Relaxed structures from a DFT study of F on C's site next to interstitial O in SiC (P63mc); 4H polytype

They can include metastable forms, forms that only their symmetry keeps from distorting, and reference structures, such as a clean host or a free molecule. Many lattices were held, and may come from another functional. Learned potentials proposed many of the starting structures, and made any amorphous part.

A supercell with the defect (47 C, 1 F, 1 O and 48 Si atoms, charge +1), relaxed in r2SCAN:
97
Lattice="9.2337 5.3311 0 -9.2337 5.3311 0 0 5.3311 10.0772" pbc="T T T"
Si -1.544 2.649 0.021
Si -3.069 5.327 0.004
Si 0.013 5.344 0.018
Si 6.156 5.327 0.001
F 2.388 2.2 1.192
C -1.631 2.665 1.901
C -6.109 5.255 1.884
C -3.08 5.331 1.894
C 3.022 5.254 1.893
C 6.141 5.326 1.892
C -0.047 5.407 1.901
C -4.519 7.993 1.884
C -1.515 8.041 1.886
C 1.535 8.011 1.891
C 4.589 7.953 1.884
C 0.034 10.745 1.895
O 0.916 3.018 2.397
Si -4.59 4.383 2.523
Si -1.559 4.45 2.529
Si 4.612 4.426 2.532
Si -5.888 6.959 2.521
Si -3.01 7.113 2.527
Si 3.051 7.087 2.521
Si 6.107 7.09 2.525
Si -0.01 7.159 2.526
Si -1.535 9.805 2.526
Si 1.547 9.787 2.532
Si -0.167 1.817 2.638
Si 1.418 4.559 2.633
C -1.541 4.436 4.421
C -6.167 7.12 4.352
C -3.07 7.106 4.418
C -0.008 7.122 4.421
C 3.073 7.109 4.414
C 6.144 7.102 4.417
C -4.619 9.774 4.417
C -1.543 9.775 4.42
C 1.532 9.778 4.421
C 4.62 9.77 4.412
C 1.536 4.493 4.479
C -0.046 12.412 4.485
Si -3.077 5.33 5.042
Si -7.72 8.011 5.016
Si -4.609 8.006 5.033
Si -1.54 8.004 5.048
Si 1.534 7.999 5.036
Si 4.617 7.993 5.032
Si -3.081 10.664 5.044
Si 3.073 10.663 5.018
Si -0.023 5.348 5.057
Si 3.089 5.343 5.055
Si 7.669 7.996 5.071
Si -0.013 10.647 5.071
C -0.02 5.329 6.924
C -4.614 7.991 6.918
C -1.538 7.998 6.94
C 1.547 7.992 6.932
C 4.632 7.994 6.91
C -6.137 10.655 6.924
C -3.075 10.66 6.931
C 3.08 10.684 6.894
C 6.156 10.663 6.928
C -1.543 13.326 6.946
C 1.542 13.325 6.91
C 0 10.651 6.953
Si 1.539 6.181 7.501
Si -6.152 8.876 7.545
Si 3.113 8.909 7.49
Si -1.546 6.222 7.565
Si -3.079 8.887 7.561
Si -0.003 8.883 7.56
Si 6.162 8.89 7.557
Si -1.541 11.549 7.57
Si -4.61 11.552 7.555
Si 1.539 11.555 7.552
Si 4.619 11.551 7.552
Si 0 14.216 7.555
C 1.548 6.164 9.373
C -6.144 8.866 9.438
C 3.135 8.912 9.361
C 6.178 8.889 9.445
C -1.541 6.22 9.458
C -3.07 8.882 9.458
C 0.032 8.865 9.502
C -1.531 11.546 9.462
C 4.614 11.54 9.453
C -4.608 11.55 9.451
C 1.542 11.553 9.45
C 0.012 14.225 9.455
Si 1.623 7.952 9.742
Si -6.132 10.627 10.047
Si -4.573 13.329 10.049
Si 0.003 5.345 10.068
Si 3.068 10.655 10.065
Si -1.521 13.333 10.073
Si 1.545 13.33 10.075
Si 4.622 13.311 10.071

A supercell with the defect (47 C, 1 F, 1 O and 48 Si atoms, charge +1), relaxed in HSE06:
97
Lattice="9.2337 5.3311 0 -9.2337 5.3311 0 0 5.3311 10.0772" pbc="T T T"
Si -1.544 2.649 0.02
Si -3.069 5.327 0.003
Si 0.013 5.343 0.017
Si 6.156 5.328 0
F 2.388 2.201 1.191
C -1.631 2.666 1.901
C -6.11 5.254 1.884
C -3.08 5.331 1.895
C 3.021 5.255 1.894
C 6.141 5.326 1.892
C -0.048 5.406 1.901
C -4.519 7.994 1.884
C -1.515 8.042 1.886
C 1.535 8.011 1.891
C 4.589 7.953 1.885
C 0.034 10.745 1.896
O 0.917 3.017 2.401
Si -4.59 4.383 2.523
Si -1.559 4.449 2.529
Si 4.613 4.427 2.531
Si -5.887 6.958 2.519
Si -3.009 7.113 2.527
Si 3.051 7.086 2.521
Si 6.107 7.09 2.525
Si -0.01 7.159 2.526
Si -1.535 9.805 2.525
Si 1.546 9.786 2.532
Si -0.167 1.818 2.639
Si 1.417 4.558 2.635
C -1.541 4.436 4.421
C -6.167 7.12 4.351
C -3.07 7.106 4.418
C -0.008 7.122 4.421
C 3.073 7.109 4.415
C 6.144 7.102 4.417
C -4.619 9.774 4.417
C -1.543 9.775 4.42
C 1.532 9.777 4.421
C 4.619 9.77 4.412
C 1.536 4.494 4.48
C -0.047 12.411 4.486
Si -3.077 5.33 5.042
Si -7.72 8.011 5.015
Si -4.609 8.005 5.032
Si -1.541 8.004 5.048
Si 1.535 7.999 5.036
Si 4.617 7.993 5.031
Si -3.081 10.663 5.044
Si 3.073 10.663 5.017
Si -0.024 5.348 5.057
Si 3.089 5.343 5.054
Si 7.668 7.996 5.072
Si -0.013 10.646 5.071
C -0.02 5.329 6.925
C -4.614 7.991 6.917
C -1.538 7.998 6.94
C 1.547 7.992 6.934
C 4.632 7.994 6.91
C -6.136 10.655 6.925
C -3.075 10.66 6.931
C 3.08 10.684 6.894
C 6.156 10.663 6.928
C -1.543 13.326 6.947
C 1.542 13.325 6.91
C 0 10.65 6.954
Si 1.539 6.18 7.501
Si -6.152 8.876 7.544
Si 3.113 8.91 7.489
Si -1.546 6.222 7.565
Si -3.079 8.887 7.561
Si -0.004 8.883 7.56
Si 6.162 8.89 7.557
Si -1.541 11.549 7.569
Si -4.61 11.553 7.555
Si 1.539 11.555 7.552
Si 4.619 11.551 7.552
Si 0.001 14.216 7.555
C 1.548 6.162 9.372
C -6.144 8.866 9.438
C 3.136 8.913 9.361
C 6.178 8.889 9.445
C -1.541 6.22 9.458
C -3.07 8.882 9.457
C 0.033 8.865 9.502
C -1.531 11.546 9.462
C 4.614 11.54 9.453
C -4.608 11.55 9.451
C 1.542 11.553 9.45
C 0.012 14.225 9.455
Si 1.624 7.952 9.738
Si -6.132 10.627 10.047
Si -4.573 13.329 10.049
Si 0.002 5.345 10.068
Si 3.069 10.656 10.065
Si -1.521 13.333 10.072
Si 1.545 13.33 10.075
Si 4.622 13.311 10.071

A supercell with the defect (47 C, 1 F, 1 O and 48 Si atoms, charge +1), relaxed in PBEsol:
97
Lattice="9.2337 5.3311 0 -9.2337 5.3311 0 0 5.3311 10.0772" pbc="T T T"
Si -1.546 2.65 0.019
Si -3.071 5.328 0.004
Si 0.012 5.345 0.015
Si 6.155 5.328 0
F 2.404 2.196 1.175
C -1.629 2.665 1.899
C -6.112 5.253 1.886
C -3.079 5.331 1.895
C 3.025 5.256 1.892
C 6.142 5.326 1.891
C -0.047 5.405 1.899
C -4.517 7.996 1.886
C -1.514 8.042 1.885
C 1.536 8.01 1.891
C 4.589 7.952 1.884
C 0.034 10.741 1.894
O 0.932 3.008 2.394
Si -4.589 4.383 2.525
Si -1.556 4.447 2.529
Si 4.615 4.427 2.532
Si -5.887 6.959 2.531
Si -3.007 7.112 2.529
Si 3.051 7.085 2.521
Si 6.108 7.089 2.526
Si -0.009 7.158 2.527
Si -1.534 9.805 2.525
Si 1.546 9.784 2.534
Si -0.167 1.808 2.637
Si 1.425 4.562 2.631
C -1.54 4.435 4.419
C -6.166 7.121 4.36
C -3.071 7.105 4.419
C -0.008 7.121 4.421
C 3.074 7.109 4.414
C 6.145 7.102 4.416
C -4.618 9.774 4.417
C -1.543 9.774 4.419
C 1.531 9.777 4.422
C 4.62 9.77 4.413
C 1.538 4.494 4.48
C -0.045 12.41 4.486
Si -3.077 5.329 5.042
Si -7.721 8.012 5.015
Si -4.609 8.006 5.034
Si -1.541 8.004 5.049
Si 1.535 7.998 5.038
Si 4.617 7.993 5.031
Si -3.08 10.664 5.045
Si 3.073 10.663 5.018
Si -0.024 5.348 5.056
Si 3.091 5.343 5.056
Si 7.669 7.996 5.071
Si -0.013 10.645 5.073
C -0.022 5.328 6.923
C -4.615 7.991 6.919
C -1.54 7.998 6.94
C 1.546 7.992 6.937
C 4.633 7.993 6.909
C -6.136 10.655 6.926
C -3.076 10.661 6.932
C 3.079 10.687 6.893
C 6.155 10.663 6.928
C -1.544 13.326 6.947
C 1.541 13.326 6.909
C -0.001 10.651 6.955
Si 1.537 6.179 7.499
Si -6.153 8.876 7.546
Si 3.113 8.911 7.487
Si -1.547 6.222 7.565
Si -3.08 8.888 7.561
Si -0.007 8.884 7.56
Si 6.161 8.89 7.558
Si -1.543 11.55 7.57
Si -4.611 11.554 7.558
Si 1.538 11.556 7.552
Si 4.618 11.551 7.553
Si 0 14.216 7.555
C 1.544 6.16 9.371
C -6.145 8.867 9.439
C 3.137 8.918 9.358
C 6.177 8.89 9.446
C -1.542 6.22 9.458
C -3.072 8.883 9.458
C 0.025 8.87 9.499
C -1.533 11.547 9.463
C 4.614 11.542 9.453
C -4.61 11.552 9.453
C 1.541 11.555 9.45
C 0.011 14.224 9.455
Si 1.616 7.957 9.726
Si -6.135 10.63 10.049
Si 0.001 5.344 10.067
Si 3.069 10.658 10.065
Si -4.576 13.331 10.052
Si -1.522 13.332 10.072
Si 1.545 13.331 10.075
Si 4.621 13.313 10.071

A supercell with the defect (47 C, 1 F, 1 O and 48 Si atoms, charge +1), relaxed in RPBE:
97
Lattice="9.2337 5.3311 0 -9.2337 5.3311 0 0 5.3311 10.0772" pbc="T T T"
Si -1.546 2.649 0.019
Si -3.071 5.328 0.004
Si 0.012 5.345 0.015
Si 6.155 5.328 0
F 2.399 2.197 1.177
C -1.632 2.665 1.899
C -6.111 5.25 1.886
C -3.08 5.331 1.895
C 3.024 5.256 1.892
C 6.142 5.326 1.891
C -0.048 5.407 1.898
C -4.514 7.997 1.886
C -1.514 8.042 1.885
C 1.536 8.01 1.891
C 4.588 7.952 1.884
C 0.034 10.742 1.895
O 0.926 3.011 2.4
Si -4.588 4.382 2.525
Si -1.556 4.448 2.529
Si 4.614 4.427 2.533
Si -5.881 6.956 2.532
Si -3.006 7.112 2.529
Si 3.051 7.085 2.521
Si 6.107 7.088 2.526
Si -0.009 7.159 2.527
Si -1.534 9.805 2.525
Si 1.545 9.784 2.534
Si -0.171 1.808 2.639
Si 1.424 4.566 2.634
C -1.54 4.434 4.419
C -6.167 7.121 4.359
C -3.07 7.105 4.419
C -0.008 7.121 4.421
C 3.074 7.11 4.414
C 6.144 7.102 4.416
C -4.618 9.774 4.417
C -1.543 9.774 4.419
C 1.531 9.777 4.422
C 4.62 9.77 4.413
C 1.538 4.495 4.482
C -0.046 12.409 4.488
Si -3.076 5.329 5.042
Si -7.721 8.012 5.015
Si -4.609 8.006 5.034
Si -1.541 8.004 5.048
Si 1.535 7.999 5.037
Si 4.617 7.993 5.031
Si -3.08 10.663 5.045
Si 3.073 10.664 5.018
Si -0.024 5.348 5.056
Si 3.092 5.344 5.056
Si 7.668 7.995 5.072
Si -0.013 10.644 5.074
C -0.023 5.328 6.923
C -4.614 7.991 6.919
C -1.54 7.998 6.94
C 1.546 7.992 6.937
C 4.633 7.993 6.909
C -6.135 10.655 6.926
C -3.076 10.661 6.932
C 3.079 10.687 6.893
C 6.155 10.663 6.928
C -1.543 13.326 6.947
C 1.541 13.326 6.909
C 0 10.651 6.956
Si 1.537 6.177 7.498
Si -6.153 8.876 7.545
Si 3.114 8.912 7.486
Si -1.547 6.221 7.565
Si -3.08 8.888 7.561
Si -0.007 8.884 7.561
Si 6.161 8.891 7.558
Si -1.542 11.55 7.57
Si -4.61 11.553 7.557
Si 1.539 11.556 7.553
Si 4.619 11.551 7.553
Si 0 14.216 7.555
C 1.544 6.158 9.369
C -6.145 8.866 9.438
C 3.138 8.919 9.356
C 6.178 8.89 9.446
C 1.541 11.554 9.45
C -1.542 6.22 9.458
C -3.072 8.883 9.457
C 0.025 8.869 9.499
C -1.533 11.547 9.462
C 4.614 11.541 9.453
C -4.609 11.551 9.453
C 0.011 14.224 9.455
Si 1.616 7.956 9.715
Si -6.134 10.628 10.048
Si 0.001 5.343 10.067
Si 3.069 10.658 10.065
Si -4.575 13.331 10.051
Si -1.522 13.332 10.072
Si 1.545 13.331 10.075
Si 4.622 13.313 10.071
